Relaxed point defects in LiYTe2 (I41/amd)

Each is one defect in a periodic cell, named by the atoms that it adds and removes. Nearby atoms may have rearranged, and its site needn't be the most stable one. Unless it was free, the lattice is the bulk crystal's, which may come from another functional.

One interstitial H atom (HLi12Te24Y12, charge +1), loosely relaxed in r2SCAN+rVV10:
49
Lattice="3.0493 -9.1479 -6.1535 3.0493 9.1479 -6.1535 9.1479 -3.0493 6.1535" pbc="T T T"
H 6.006 0.198 -11.682
Li 6.066 -1.879 -10.695
Y 6.095 -4.605 -7.684
Te 6.101 -1.538 -7.683
Li 9.175 -1.517 -7.707
Te 9.136 1.52 -7.705
Te 6.103 4.526 -7.723
Y 6.081 1.474 -7.586
Li 2.984 -4.249 -4.79
Y 6.193 -7.621 -4.596
Te 9.172 -7.611 -4.597
Te 3.043 -7.505 -4.612
Te 5.991 -4.583 -4.626
Li 9.135 -4.566 -4.596
Te 12.224 -4.542 -4.628
Y 6.051 -1.542 -4.601
Te 9.093 -1.526 -4.607
Y 12.066 -1.496 -4.608
Te 3.007 -1.441 -4.596
Li 3.009 1.52 -4.623
Te 6.074 1.518 -4.593
Li 9.133 1.553 -4.617
Te 3.051 4.476 -4.597
Y 6.099 4.571 -4.626
Te 9.124 4.59 -4.598
Te 5.987 7.623 -4.63
Te 12.185 -7.596 -1.582
Li 12.184 -4.546 -1.563
Te 12.179 -1.52 -1.568
Te 6.09 4.588 -1.555
Te 9.183 -10.653 -1.499
Y 9.139 -7.611 -1.521
Li 6.106 -4.573 -1.527
Te 9.149 -4.566 -1.504
Y 3.035 -1.555 -1.532
Te 6.075 -1.521 -1.546
Y 9.123 -1.518 -1.54
Te 3.04 1.508 -1.489
Li 6.105 1.53 -1.535
Te 9.172 1.538 -1.528
Li 12.204 1.51 -1.527
Y 9.13 4.584 -1.539
Te 9.155 -7.605 1.536
Li 6.056 -1.532 1.543
Te 9.094 -1.508 1.504
Y 9.159 1.555 1.521
Y 9.105 -4.558 1.553
Li 9.176 -1.439 4.361
Te 9.133 -4.528 4.631

One interstitial H atom (HLi12Te24Y12, charge -1), loosely relaxed in r2SCAN+rVV10:
49
Lattice="3.0493 -9.1479 -6.1535 3.0493 9.1479 -6.1535 9.1479 -3.0493 6.1535" pbc="T T T"
Li 6.104 -1.531 -10.844
Te 6.046 1.499 -10.646
Te 6.36 -1.676 -7.925
Y 6.082 -4.625 -7.693
Li 9.281 -1.541 -7.69
Te 9.101 1.551 -7.693
Te 6.101 4.509 -7.663
Y 5.94 1.308 -7.45
H 5.024 -0.009 -6.169
Y 5.946 -1.315 -4.907
Te 6.071 -4.508 -4.654
Y 6.018 -7.564 -4.591
Te 9.118 -7.615 -4.601
Li 3.045 -4.635 -4.585
Te 12.168 -4.563 -4.635
Li 9.107 -4.545 -4.635
Te 2.955 -1.59 -4.608
Te 9.102 -1.518 -4.636
Y 12.147 -1.506 -4.603
Li 3.126 1.486 -4.64
Li 9.222 1.543 -4.617
Te 3.03 4.502 -4.615
Y 6.062 4.616 -4.624
Te 6.312 1.665 -4.427
Te 6.057 -1.49 -1.699
Te 12.171 -7.595 -1.554
Li 6.086 -4.553 -1.574
Y 3.045 -1.587 -1.557
Y 9.058 -1.524 -1.594
Te 12.093 -1.464 -1.568
Te 9.204 -10.663 -1.513
Y 9.086 -7.614 -1.547
Te 9.161 -4.566 -1.528
Li 12.303 -4.512 -1.506
Te 3.053 1.489 -1.513
Li 6.135 1.543 -1.478
Te 9.192 1.537 -1.498
Li 12.231 1.556 -1.535
Te 6.108 4.577 -1.544
Y 9.123 4.573 -1.542
Te 9.127 -7.611 1.512
Y 9.088 -4.544 1.532
Te 3.085 -1.492 1.485
Li 6.101 -1.501 1.464
Te 9.11 -1.506 1.489
Y 9.122 1.536 1.547
Te 6.087 -4.521 1.551
Te 9.133 -4.557 4.593
Li 9.169 -1.5 4.674

One interstitial H atom (HLi12Te24Y12, atomic moments summing to 0.6 μB), loosely relaxed in r2SCAN+rVV10:
49
Lattice="3.0493 -9.1479 -6.1535 3.0493 9.1479 -6.1535 9.1479 -3.0493 6.1535" pbc="T T T"
Li 6.051 -1.519 -10.879
Te 6.067 1.513 -10.695
Te 6.267 -1.598 -7.825
Y 6.07 -4.635 -7.687
Li 9.295 -1.481 -7.662
Te 6.099 4.544 -7.672
Y 6.046 1.441 -7.582
H 5.231 -0.055 -6.239
Y 6.05 -1.434 -4.726
Y 6.049 -7.582 -4.595
Te 9.117 -7.634 -4.6
Li 3.04 -4.609 -4.602
Li 9.114 -4.574 -4.63
Te 12.164 -4.569 -4.646
Te 6.064 -4.54 -4.646
Te 3.008 -1.541 -4.62
Te 9.134 -1.539 -4.621
Y 12.177 -1.51 -4.605
Li 2.998 1.503 -4.612
Li 9.22 1.504 -4.64
Te 3.02 4.538 -4.603
Y 6.061 4.636 -4.626
Te 9.123 4.58 -4.614
Te 6.192 1.607 -4.504
Te 12.182 -7.581 -1.559
Li 6.096 -4.54 -1.558
Y 3.042 -1.562 -1.561
Te 6.078 -1.502 -1.616
Y 9.105 -1.529 -1.568
Te 6.081 4.616 -1.558
Y 9.12 4.569 -1.554
Te 9.194 -10.669 -1.516
Te 6.075 -7.586 -1.542
Y 9.119 -7.625 -1.542
Te 9.144 -4.569 -1.532
Li 12.158 -4.536 -1.547
Te 12.157 -1.499 -1.549
Te 3.06 1.504 -1.513
Te 9.154 1.53 -1.52
Li 12.218 1.555 -1.541
Li 6.106 1.531 -1.446
Te 9.13 -7.613 1.518
Y 9.108 -4.553 1.523
Te 3.014 -1.495 1.502
Li 6.083 -1.519 1.488
Te 9.099 -1.513 1.503
Y 9.116 1.54 1.533
Te 9.128 -4.553 4.579
Li 9.17 -1.5 4.652
